Relaxed structures from a DFT study of an O vacancy holding one H in amorphous In-Zn oxide (In:Zn = 2:1)

They can include metastable forms and reference structures, such as a clean host or a free molecule. Learned potentials proposed many of the starting structures, and made any amorphous part.

A periodic cell (HIn48O95Zn24, charge +1), relaxed in r2SCAN:
168
Lattice="12.9793 0 0 0 12.9793 0 0 0 12.9793" pbc="T T T"
O 10.48 5.186 0.049
In 7.468 1.611 0.361
O 0.538 1.85 0.448
In 12.559 10.953 0.419
Zn 10.302 3.279 0.473
In 10.274 8.644 0.476
O 10.941 12.475 0.55
In 4.226 7.699 0.591
O 2.143 7.078 0.695
O 12.016 7.268 0.727
O 8.955 10.463 0.662
O 4.663 5.696 0.76
Zn 7.134 9.921 0.82
Zn 7.606 6.781 0.861
O 5.323 1.31 0.996
In 2.608 4.953 1.029
O 6.276 8.216 1.111
O 4.028 9.744 1.143
Zn 1.934 0.534 1.24
O 8.523 3.12 1.199
In 5.649 12.303 1.747
O 7.731 0.083 1.775
O 9.231 7.405 1.897
Zn 0.609 7.47 1.879
O 11.358 9.877 1.856
O 0.784 12.004 1.885
In 0.292 3.098 2.046
In 2.299 10.481 2.009
In 10.844 5.947 2.144
O 11.237 3.742 2.197
In 9.794 11.826 2.24
O 3.557 12.439 2.311
O 0.962 5.06 2.418
O 2.102 1.947 2.637
O 7.184 5.747 2.634
In 4.166 2.103 2.665
O 6.458 10.625 2.726
O 3.782 4.125 2.83
Zn 8.329 4.189 2.751
In 5.175 5.603 2.924
O 3.935 7.313 2.978
O 1.111 9.01 3.04
In 5.108 9.075 2.976
O 9.998 0.812 3.332
O 12.163 7.076 3.45
Zn 12.842 12.75 3.471
O 5.796 0.907 3.626
O 12.7 1.759 3.651
In 7.937 0.925 3.796
In 11.986 9.321 3.771
O 9.621 5.465 3.914
In 8.344 7.172 3.942
O 11.454 11.504 3.929
In 10.799 2.615 4.018
O 3.472 10.125 4.004
O 8.633 11.746 4.049
Zn 3.105 12.271 4.158
O 8.361 2.99 4.302
Zn 2.542 8.165 4.258
In 0.444 5.646 4.386
O 6.469 8.213 4.36
H 5.427 0.839 4.519
In 7.491 10.143 4.603
O 9.224 8.949 4.746
In 1.487 1.998 4.822
O 3.691 1.957 4.908
O 1.288 12.807 4.86
O 11.925 4.219 5.001
O 5.538 4.862 4.965
O 1.702 4.177 5.33
In 10.191 12.418 5.322
Zn 7.427 4.319 5.445
O 1.391 7.126 5.621
In 3.771 3.964 5.677
O 3.921 8.077 5.836
O 11.98 9.325 5.829
O 10.715 1.417 5.929
O 7.641 6.254 5.868
O 7.938 0.605 5.984
In 10.357 5.192 5.962
In 5.589 6.825 6.003
O 3.575 12.239 6.029
In 4.013 10.16 6.114
O 6.172 10.659 6.131
Zn 4.359 1.015 6.615
In 10.101 9.188 6.715
Zn 0.456 8.548 6.753
In 1.482 12.067 6.838
Zn 6.494 12.591 6.831
O 0.809 2.204 6.939
O 8.784 4.013 6.943
O 10.103 7.041 6.869
Zn 0.535 4.236 6.955
O 1.879 9.993 7.021
O 9.81 11.294 7.035
In 9.083 1.983 7.13
Zn 2.796 6.986 7.051
O 4.008 5.462 7.192
Zn 12.082 1.375 7.305
O 3.703 2.683 7.462
O 11.751 4.878 7.639
Zn 8.085 7.072 7.599
O 12.654 12.563 7.742
O 6.004 7.525 7.937
O 8.36 9.025 7.982
In 6.394 9.677 8.187
O 4.353 10.297 8.235
O -0.001 7.688 8.454
O 10.919 2.249 8.645
O 6.78 11.742 8.626
O 2.478 12.923 8.575
In 2.067 2.019 8.684
O 6.358 3.534 8.658
In 11.07 6.64 8.692
Zn 8.056 4.506 8.763
In 8.941 11.863 8.811
O 8.422 1.012 8.869
In 4.353 4.138 8.893
O 1.22 4.582 8.873
O 2.885 7.657 8.94
In 2.494 9.748 9.113
In 4.467 12.296 9.095
O 8.773 6.253 9.323
O 10.551 8.636 9.314
In 12.232 3.706 9.449
Zn 1.269 6.477 9.393
O 0.681 10.487 9.82
In 12.717 12.458 9.773
In 4.895 7.48 9.863
In 6.913 2.039 9.983
O 0.463 2.012 10.11
O 10.601 12.551 10.144
In 8.562 8.614 10.213
O 6.413 8.888 10.244
O 3.368 2.641 10.253
In 12.315 8.997 10.283
In 9.861 1.656 10.419
O 8.68 3.485 10.373
O 11.363 5.37 10.423
O 4.703 5.502 10.423
O 5.563 0.414 10.538
O 8.449 10.792 10.596
O 3.466 11.065 10.637
O 0.533 7.398 11.086
Zn 6.919 12.013 11.198
In 9.142 5.463 11.39
O 3.829 8.369 11.587
O 8.298 0.519 11.694
Zn 2.016 11.778 11.721
In 1.68 2.683 11.797
O 0.128 12.419 11.786
O 6.234 2.724 11.862
O 9.237 7.638 11.906
In 4.42 1.569 12.008
O 11.017 2.315 11.969
O 11.315 9.937 11.953
Zn 4.544 10.191 12.046
In 9.801 11.605 11.968
In 5.491 4.651 12.159
In 12.412 5.863 12.215
Zn 1.843 8.336 12.165
O 2.677 0.541 12.379
O 7.301 5.62 12.354
O 0.95 4.515 12.573
Zn 12.066 0.888 12.667
O 6.007 11.264 12.767
O 3.495 3.369 12.864
O 1.493 10.129 12.917

A periodic cell (HIn48O95Zn24, charge +1), relaxed in HSE06:
168
Lattice="12.9793 0 0 0 12.9793 0 0 0 12.9793" pbc="T T T"
O 10.475 5.176 0.039
In 7.448 1.62 0.359
O 0.55 1.863 0.447
In 12.568 10.947 0.421
Zn 10.287 3.276 0.487
In 10.277 8.638 0.492
In 4.239 7.694 0.581
O 10.951 12.455 0.55
O 4.668 5.702 0.736
O 2.156 7.079 0.703
O 12.004 7.246 0.719
O 8.969 10.471 0.692
Zn 7.134 9.94 0.829
Zn 7.609 6.792 0.852
O 5.302 1.314 0.995
In 2.617 4.96 1.021
O 6.277 8.225 1.105
O 4.016 9.722 1.136
Zn 1.946 0.535 1.242
O 8.504 3.111 1.202
In 5.639 12.316 1.736
O 7.707 0.107 1.781
O 11.396 9.849 1.847
O 9.242 7.396 1.908
Zn 0.604 7.472 1.863
O 0.79 11.997 1.884
In 0.304 3.091 2.049
In 2.304 10.474 1.996
O 11.248 3.745 2.206
In 10.841 5.943 2.151
In 9.793 11.857 2.244
O 3.559 12.404 2.305
O 0.994 5.024 2.433
O 2.119 1.93 2.649
O 7.172 5.749 2.639
In 4.17 2.114 2.678
O 6.428 10.636 2.72
O 3.812 4.122 2.767
Zn 8.31 4.183 2.751
In 5.17 5.608 2.917
O 3.945 7.309 2.975
O 1.118 9.016 3.028
In 5.1 9.072 2.96
O 9.979 0.838 3.341
O 12.187 7.058 3.427
Zn 12.845 12.744 3.479
O 5.785 0.929 3.635
O 12.719 1.77 3.651
In 12.021 9.329 3.75
In 7.925 0.939 3.799
O 9.613 5.475 3.923
In 8.324 7.165 3.938
O 11.426 11.519 3.92
In 10.829 2.61 4.024
O 3.476 10.107 4.002
O 8.624 11.744 4.027
Zn 3.09 12.261 4.15
O 8.309 2.995 4.3
Zn 2.553 8.17 4.262
O 6.458 8.216 4.34
In 0.449 5.639 4.376
H 5.407 0.868 4.521
In 7.462 10.155 4.579
O 9.163 8.947 4.744
In 1.5 2 4.83
O 3.69 1.988 4.925
O 1.279 12.821 4.874
O 11.91 4.237 5
O 5.496 4.891 4.965
O 1.702 4.178 5.323
In 10.149 12.421 5.322
Zn 7.403 4.325 5.447
O 1.395 7.122 5.614
In 3.759 3.977 5.717
O 3.931 8.092 5.844
O 11.954 9.286 5.791
O 10.728 1.403 5.934
O 7.625 6.253 5.873
O 7.997 0.575 5.98
In 10.339 5.197 5.962
In 5.59 6.844 5.994
O 3.557 12.223 6.01
In 4.034 10.172 6.11
O 6.186 10.652 6.133
Zn 4.363 1.025 6.647
Zn 0.44 8.552 6.749
In 10.067 9.183 6.659
In 1.509 12.079 6.84
O 0.81 2.21 6.945
O 8.784 3.991 6.936
Zn 0.529 4.24 6.95
O 10.093 7.045 6.868
Zn 6.5 12.614 6.861
Zn 2.814 6.992 7.05
O 1.871 10.006 7.028
O 9.846 11.284 7.046
In 9.1 1.973 7.129
O 4.021 5.466 7.216
Zn 12.092 1.365 7.322
O 3.674 2.709 7.476
O 11.723 4.886 7.63
Zn 8.08 7.077 7.614
O 12.694 12.564 7.765
O 6.002 7.545 7.92
O 8.383 9.028 7.997
In 6.412 9.679 8.181
O 4.37 10.312 8.226
O 12.95 7.694 8.452
O 6.827 11.717 8.639
O 2.503 12.947 8.553
In 2.059 2.023 8.7
O 10.938 2.253 8.662
O 6.366 3.494 8.691
In 11.054 6.638 8.686
Zn 8.07 4.465 8.773
O 1.199 4.631 8.838
In 8.95 11.844 8.815
O 8.448 1.006 8.866
In 4.378 4.122 8.9
O 2.887 7.684 8.94
In 2.507 9.766 9.093
In 4.484 12.316 9.064
O 8.765 6.224 9.327
In 12.241 3.738 9.425
Zn 1.259 6.505 9.389
O 10.54 8.575 9.401
In 4.896 7.483 9.845
O 0.669 10.426 9.813
In 12.664 12.326 9.763
In 6.935 2.01 10.009
O 0.487 2.124 10.131
O 3.374 2.652 10.247
In 8.558 8.616 10.238
O 6.423 8.868 10.223
O 10.586 12.526 10.151
In 12.31 8.951 10.31
In 9.874 1.655 10.416
O 8.69 3.468 10.39
O 11.374 5.375 10.418
O 4.741 5.508 10.4
O 5.554 0.414 10.536
O 8.465 10.787 10.619
O 3.461 11.068 10.612
O 0.537 7.391 11.101
Zn 6.92 12.017 11.202
In 9.138 5.466 11.392
O 3.846 8.36 11.585
O 8.265 0.542 11.684
Zn 2.028 11.797 11.713
In 1.68 2.724 11.801
O 0.128 12.409 11.751
O 6.216 2.729 11.863
O 9.196 7.648 11.945
In 4.407 1.587 11.998
O 10.973 2.258 12.008
O 11.325 9.932 11.967
Zn 4.533 10.193 12.037
In 9.811 11.582 11.983
In 5.502 4.664 12.142
In 12.402 5.85 12.215
Zn 1.859 8.333 12.17
O 2.688 0.545 12.383
O 7.312 5.601 12.361
O 0.947 4.536 12.588
Zn 12.095 0.879 12.654
O 3.481 3.389 12.836
O 5.999 11.264 12.768
O 1.495 10.136 12.914

A periodic cell (HIn48O95Zn24, charge +1), relaxed in r2SCAN:
168
Lattice="12.9793 0 0 0 12.9793 0 0 0 12.9793" pbc="T T T"
O 10.482 5.176 0.031
In 7.485 1.67 0.369
O 0.619 1.846 0.496
Zn 10.375 3.278 0.489
In 4.218 7.694 0.5
In 10.29 8.63 0.49
In 12.55 10.976 0.461
O 2.128 7.076 0.64
O 10.917 12.524 0.597
O 4.674 5.725 0.728
O 12.016 7.221 0.728
O 8.989 10.483 0.695
Zn 7.618 6.779 0.823
Zn 7.168 9.912 0.775
O 5.376 1.376 1.006
In 2.633 4.96 0.975
O 6.285 8.214 1.022
O 4.004 9.695 1.083
O 8.585 3.16 1.171
Zn 2.026 0.512 1.294
In 5.677 12.315 1.674
O 7.747 0.125 1.763
Zn 0.603 7.479 1.849
O 11.463 9.778 1.827
O 9.248 7.37 1.916
O 0.77 11.999 1.914
In 2.301 10.471 2.027
In 0.451 3.09 2.098
In 10.816 5.886 2.135
O 3.524 12.286 2.072
O 11.367 3.736 2.176
In 9.644 12.032 2.245
O 1.02 5.09 2.416
O 7.146 5.8 2.601
O 6.492 10.582 2.636
O 2.264 1.881 2.718
O 3.808 4.1 2.722
Zn 8.135 4.107 2.741
In 4.372 2.119 2.879
In 5.143 5.611 2.899
O 3.91 7.32 2.933
In 5.132 9.042 2.878
O 1.129 8.972 3.061
O 9.711 1.077 3.481
O 12.081 7.051 3.464
Zn 12.868 12.682 3.53
O 5.503 0.403 3.628
O 12.786 1.738 3.633
In 11.933 9.312 3.748
O 11.271 11.628 3.828
In 7.588 0.931 3.882
O 9.507 5.256 3.889
In 8.318 7.124 3.92
In 10.954 2.627 4.003
O 7.167 2.998 4.022
O 3.606 10.157 3.959
Zn 3.833 12.257 3.98
O 8.499 11.827 4.059
Zn 2.537 8.095 4.205
O 6.447 8.22 4.349
In 0.409 5.664 4.365
In 7.443 10.154 4.556
O 9.185 8.944 4.695
In 1.6 1.905 4.848
O 3.795 2.131 5.021
O 11.897 4.258 5.028
O 5.346 5.069 4.979
O 1.21 12.806 4.956
O 1.621 4.173 5.309
In 10.044 12.55 5.301
Zn 7.219 4.308 5.428
O 1.338 7.126 5.62
In 3.647 4.139 5.743
O 3.835 8.036 5.795
O 11.967 9.405 5.789
O 10.773 1.48 5.947
In 10.268 5.195 5.946
O 7.626 6.232 5.858
O 3.539 12.142 5.888
O 8.026 0.652 6.041
In 5.581 6.917 5.978
In 3.979 10.062 6.093
O 6.137 10.691 6.115
H 4.294 12.538 6.384
In 10.065 9.234 6.643
Zn 4.763 1.476 6.662
Zn 0.411 8.561 6.723
O 8.69 3.965 6.823
O 10.099 7.077 6.824
In 1.422 12.034 6.834
Zn 6.5 12.693 6.845
O 0.827 2.212 6.947
Zn 0.419 4.209 6.92
O 1.864 9.985 7.015
O 9.802 11.337 7.01
Zn 2.718 7.011 7.069
In 9.178 2.007 7.223
Zn 12.123 1.349 7.311
O 3.952 5.547 7.304
O 3.674 2.827 7.501
O 11.635 4.845 7.644
Zn 8.08 7.112 7.571
O 12.66 12.566 7.825
O 5.987 7.601 7.897
O 8.368 9.061 7.958
In 6.401 9.732 8.157
O 4.333 10.336 8.207
O 12.932 7.715 8.424
O 2.566 12.911 8.457
O 6.321 3.545 8.626
O 6.77 11.777 8.626
In 2.09 1.984 8.657
O 10.931 2.213 8.674
Zn 8.018 4.517 8.706
In 11.041 6.646 8.67
In 8.952 11.859 8.811
O 8.427 1.002 8.901
O 1.135 4.62 8.853
O 2.839 7.709 8.936
In 4.315 4.198 8.953
In 2.476 9.792 9.129
In 4.485 12.302 9.129
O 8.749 6.242 9.275
Zn 1.22 6.505 9.379
O 10.519 8.608 9.363
In 12.22 3.7 9.465
In 4.868 7.531 9.819
O 0.661 10.518 9.833
In 12.707 12.511 9.845
In 6.912 2.066 9.958
O 0.476 1.973 10.086
O 3.363 2.626 10.226
In 8.542 8.627 10.229
O 6.412 8.912 10.205
O 10.593 12.55 10.174
O 8.691 3.486 10.309
In 12.29 9.024 10.285
O 11.341 5.377 10.417
O 4.723 5.568 10.434
O 5.572 0.442 10.531
In 9.855 1.646 10.467
O 8.454 10.807 10.598
O 3.452 11.105 10.642
O 0.503 7.417 11.069
Zn 6.939 12.047 11.19
In 9.151 5.45 11.366
O 3.798 8.412 11.521
O 8.315 0.533 11.724
In 1.696 2.654 11.779
O 6.261 2.743 11.832
Zn 2.018 11.798 11.78
O 0.125 12.446 11.847
O 9.194 7.644 11.936
In 4.446 1.599 12.042
O 11.075 2.324 11.963
O 11.311 9.958 11.97
In 9.808 11.607 11.995
In 5.493 4.659 12.149
Zn 1.813 8.366 12.147
Zn 4.515 10.219 12.066
In 12.421 5.848 12.205
O 7.321 5.589 12.335
O 2.689 0.583 12.351
O 0.96 4.496 12.535
O 3.536 3.445 12.746
O 6.025 11.265 12.726
Zn 12.098 0.92 12.763
O 1.482 10.145 12.917

A periodic cell (HIn48O95Zn24, charge +1), relaxed in HSE06:
168
Lattice="12.9793 0 0 0 12.9793 0 0 0 12.9793" pbc="T T T"
O 10.471 5.173 0.02
In 7.465 1.688 0.361
O 0.623 1.853 0.49
Zn 10.348 3.283 0.505
In 4.224 7.688 0.501
In 10.295 8.625 0.504
In 12.561 10.972 0.466
O 10.923 12.498 0.59
O 4.673 5.728 0.71
O 2.139 7.074 0.653
O 12.004 7.201 0.717
O 9.002 10.486 0.715
Zn 7.62 6.792 0.816
Zn 7.17 9.927 0.785
O 5.368 1.375 0.987
In 2.639 4.961 0.972
O 6.283 8.224 1.024
O 3.994 9.675 1.081
O 8.556 3.159 1.179
Zn 2.036 0.515 1.298
In 5.687 12.335 1.654
O 7.749 0.148 1.757
Zn 0.596 7.479 1.837
O 11.512 9.741 1.818
O 9.258 7.368 1.925
O 0.78 11.993 1.918
In 2.314 10.476 2.02
In 0.444 3.085 2.087
In 10.815 5.888 2.138
O 3.544 12.27 2.068
O 11.362 3.747 2.186
In 9.641 12.07 2.244
O 1.054 5.047 2.434
O 7.135 5.809 2.604
O 6.465 10.599 2.635
O 2.263 1.872 2.729
O 3.851 4.081 2.67
Zn 8.127 4.119 2.747
In 4.354 2.11 2.88
In 5.141 5.606 2.894
O 3.925 7.312 2.933
In 5.133 9.037 2.864
O 1.15 8.982 3.055
O 12.124 7.037 3.434
O 9.716 1.093 3.485
Zn 12.871 12.688 3.535
O 5.517 0.43 3.61
O 12.796 1.756 3.626
In 11.988 9.304 3.729
O 11.258 11.643 3.812
In 7.6 0.948 3.881
O 9.505 5.293 3.901
In 8.302 7.126 3.917
In 10.973 2.621 4.013
O 7.202 3.004 4.045
O 3.63 10.148 3.959
O 8.493 11.835 4.049
Zn 3.915 12.22 3.969
Zn 2.549 8.088 4.204
O 6.439 8.225 4.332
In 0.416 5.645 4.358
In 7.421 10.168 4.534
O 9.126 8.945 4.7
In 1.598 1.915 4.857
O 3.781 2.15 5.024
O 11.879 4.27 5.018
O 5.32 5.083 4.977
O 1.149 12.848 5.012
O 1.627 4.175 5.311
In 10.034 12.541 5.296
Zn 7.217 4.321 5.437
O 1.339 7.117 5.615
In 3.644 4.141 5.768
O 3.84 8.043 5.798
O 11.94 9.368 5.755
In 10.264 5.202 5.949
O 7.609 6.237 5.864
O 3.523 12.126 5.867
O 8.033 0.653 6.032
O 10.777 1.452 5.955
In 5.583 6.93 5.959
In 3.983 10.059 6.095
O 6.135 10.674 6.106
H 4.247 12.525 6.389
In 10.032 9.231 6.599
Zn 4.739 1.479 6.673
Zn 0.395 8.557 6.721
O 8.706 3.953 6.825
O 10.087 7.082 6.825
In 1.433 12.044 6.847
Zn 6.507 12.687 6.845
Zn 0.442 4.231 6.934
O 0.827 2.231 6.969
O 1.857 9.997 7.019
O 9.812 11.331 7.014
Zn 2.737 7.004 7.066
In 9.187 1.997 7.215
Zn 12.13 1.349 7.331
O 3.962 5.537 7.318
O 3.659 2.834 7.511
O 11.625 4.863 7.633
Zn 8.072 7.116 7.587
O 5.976 7.618 7.874
O 12.688 12.571 7.858
O 8.382 9.066 7.973
In 6.409 9.728 8.15
O 4.339 10.348 8.198
O 12.903 7.723 8.428
O 2.588 12.93 8.439
O 6.332 3.503 8.65
O 6.786 11.761 8.618
In 2.083 1.987 8.675
O 10.936 2.23 8.682
Zn 8.033 4.481 8.716
In 11.022 6.644 8.667
O 1.125 4.671 8.829
In 8.944 11.852 8.81
O 8.447 0.999 8.893
O 2.843 7.729 8.933
In 4.343 4.177 8.956
In 2.481 9.8 9.111
In 4.488 12.305 9.12
O 8.741 6.219 9.279
In 12.23 3.731 9.438
Zn 1.21 6.535 9.384
O 10.504 8.556 9.438
In 4.867 7.528 9.804
O 0.645 10.454 9.824
In 12.651 12.375 9.845
In 6.937 2.043 9.988
O 0.494 2.088 10.107
O 3.37 2.633 10.221
O 6.416 8.892 10.181
O 10.571 12.53 10.182
O 8.697 3.474 10.327
In 8.533 8.633 10.251
In 12.282 8.975 10.308
O 11.349 5.38 10.412
O 4.755 5.569 10.409
O 5.56 0.443 10.521
In 9.868 1.648 10.46
O 8.456 10.811 10.611
O 3.444 11.097 10.624
O 0.506 7.411 11.088
Zn 6.939 12.063 11.204
In 9.143 5.455 11.367
O 3.816 8.395 11.526
O 8.272 0.575 11.7
In 1.693 2.689 11.784
O 6.237 2.758 11.827
Zn 2.03 11.815 11.78
O 0.126 12.433 11.818
In 4.434 1.621 12.027
O 11.022 2.276 12.005
O 9.156 7.661 11.969
O 11.322 9.954 11.98
In 9.818 11.576 12.004
In 5.498 4.676 12.134
Zn 4.508 10.21 12.063
In 12.409 5.832 12.204
Zn 1.827 8.364 12.158
O 7.325 5.583 12.336
O 2.697 0.592 12.356
O 0.952 4.511 12.559
Zn 12.114 0.908 12.744
O 3.518 3.461 12.725
O 6.021 11.262 12.728
O 1.488 10.156 12.918

A periodic cell (HIn48O95Zn24, charge +1), relaxed in r2SCAN:
168
Lattice="12.9793 0 0 0 12.9793 0 0 0 12.9793" pbc="T T T"
O 10.533 5.229 0.083
In 7.413 1.628 0.345
Zn 10.341 3.317 0.407
In 12.522 10.999 0.42
O 0.33 1.729 0.545
In 4.252 7.614 0.541
In 10.287 8.669 0.519
O 10.892 12.471 0.529
O 4.716 5.592 0.683
O 2.159 7.004 0.652
O 8.918 10.449 0.693
Zn 7.647 6.794 0.833
O 12.055 7.322 0.786
Zn 7.086 9.926 0.838
O 5.289 1.382 0.955
O 8.549 3.127 1.094
In 2.643 4.908 1.082
O 6.266 8.185 1.082
O 3.958 9.655 1.127
Zn 1.872 0.536 1.267
O 7.695 0.112 1.779
In 5.634 12.365 1.849
O 9.254 7.418 1.905
O 11.33 9.936 1.882
O 0.746 11.988 1.915
In 0.266 3.186 2.025
Zn 0.664 7.336 1.956
In 2.244 10.439 1.967
O 11.203 3.738 2.2
In 10.852 5.953 2.178
O 3.49 12.436 2.234
In 9.777 11.849 2.264
O 2.098 2.058 2.514
O 0.995 5.16 2.541
O 7.263 5.725 2.55
In 4.173 2.08 2.692
Zn 8.366 4.14 2.702
O 6.418 10.599 2.723
O 3.819 4.149 2.839
In 5.265 5.606 2.84
O 3.947 7.262 2.927
In 5.07 9.048 2.946
O 1.092 8.961 3.022
O 9.944 0.81 3.363
O 12.106 7.08 3.529
Zn 12.809 12.781 3.501
O 5.699 0.79 3.699
O 12.71 1.797 3.655
In 7.84 0.924 3.806
In 11.965 9.317 3.783
O 9.624 5.422 3.922
In 8.382 7.137 3.935
In 10.779 2.603 4.031
O 3.428 10.126 3.951
O 11.435 11.527 3.971
O 8.597 11.737 4.056
Zn 2.992 12.181 4.072
Zn 2.534 8.15 4.228
O 8.328 2.978 4.268
O 6.486 8.159 4.285
In 0.383 5.66 4.506
In 7.509 10.082 4.539
O 3.598 2.079 4.812
O 9.25 8.919 4.762
In 1.438 2.069 4.863
O 5.635 4.867 4.851
O 1.303 12.865 4.866
O 11.893 4.197 5.055
In 10.146 12.458 5.345
In 3.769 4.105 5.429
O 1.67 4.21 5.413
Zn 7.459 4.306 5.449
Zn 4.846 0.755 5.488
O 1.387 7.18 5.63
O 3.944 8.119 5.755
O 10.749 1.451 5.949
O 7.692 6.254 5.87
In 5.63 6.849 5.942
O 11.986 9.353 5.85
O 3.659 12.242 5.929
O 8.039 0.591 6.01
In 10.349 5.156 5.992
In 4.005 10.167 6.079
O 6.19 10.591 6.078
In 10.123 9.207 6.742
Zn 6.608 12.48 6.695
Zn 0.471 8.601 6.767
O 4.103 5.584 6.94
O 10.204 7.007 6.875
In 1.579 12.188 6.854
O 0.894 2.199 7.036
O 8.81 3.997 6.966
Zn 2.819 7.036 7.006
O 1.885 10.079 7.002
O 9.79 11.331 7.085
In 9.119 1.968 7.221
Zn 0.712 4.241 7.234
Zn 12.13 1.425 7.325
H 4.429 2.223 7.327
O 3.711 2.879 7.324
Zn 8.105 7.073 7.588
O 12.707 12.587 7.719
O 11.875 4.723 7.864
O 6.017 7.545 7.896
O 8.376 9.039 7.956
In 6.391 9.663 8.134
O 4.337 10.293 8.217
O 0.091 7.658 8.463
O 6.667 11.775 8.521
O 2.587 0.013 8.57
O 6.299 3.786 8.604
O 10.804 1.971 8.69
O 1.966 4.773 8.714
In 11.177 6.628 8.676
In 2.185 2.077 8.766
In 4.193 4.461 8.779
Zn 8.073 4.537 8.814
In 8.805 11.899 8.813
O 8.123 1.119 8.932
O 2.961 7.716 8.888
In 2.453 9.749 9.082
In 4.439 12.197 9.168
O 8.779 6.354 9.319
O 10.601 8.647 9.27
Zn 1.407 6.498 9.414
In 6.251 2.008 9.63
In 11.659 3.57 9.738
In 12.459 12.22 9.683
O 0.617 10.421 9.794
O 3.957 2.483 9.942
In 4.92 7.574 9.865
O 0.562 2.472 10.099
O 10.43 12.52 10.142
O 9.192 3.733 10.224
In 8.584 8.608 10.165
O 6.442 8.931 10.2
O 4.693 5.613 10.43
In 12.316 8.908 10.35
In 9.514 1.612 10.496
O 11.449 5.532 10.503
O 5.503 0.263 10.636
O 8.349 10.79 10.585
O 3.367 11.03 10.661
O 0.623 7.374 11.108
Zn 6.886 11.99 11.325
In 9.259 5.589 11.382
O 3.833 8.392 11.592
Zn 1.912 11.853 11.647
O 6.29 2.702 11.698
O 0.028 12.462 11.655
O 8.328 0.406 11.839
O 11.006 2.377 11.78
O 9.283 7.715 11.903
In 4.359 1.626 12.002
In 1.451 2.628 11.971
In 5.617 4.667 12.022
O 11.31 9.945 11.956
In 9.722 11.55 11.987
Zn 4.437 10.232 12.142
Zn 1.874 8.376 12.207
O 2.556 0.633 12.32
O 7.385 5.657 12.291
In 12.487 5.917 12.304
Zn 11.915 0.876 12.576
O 3.327 3.406 12.65
O 0.76 4.397 12.935
O 1.447 10.177 12.882
O 5.929 11.27 12.857
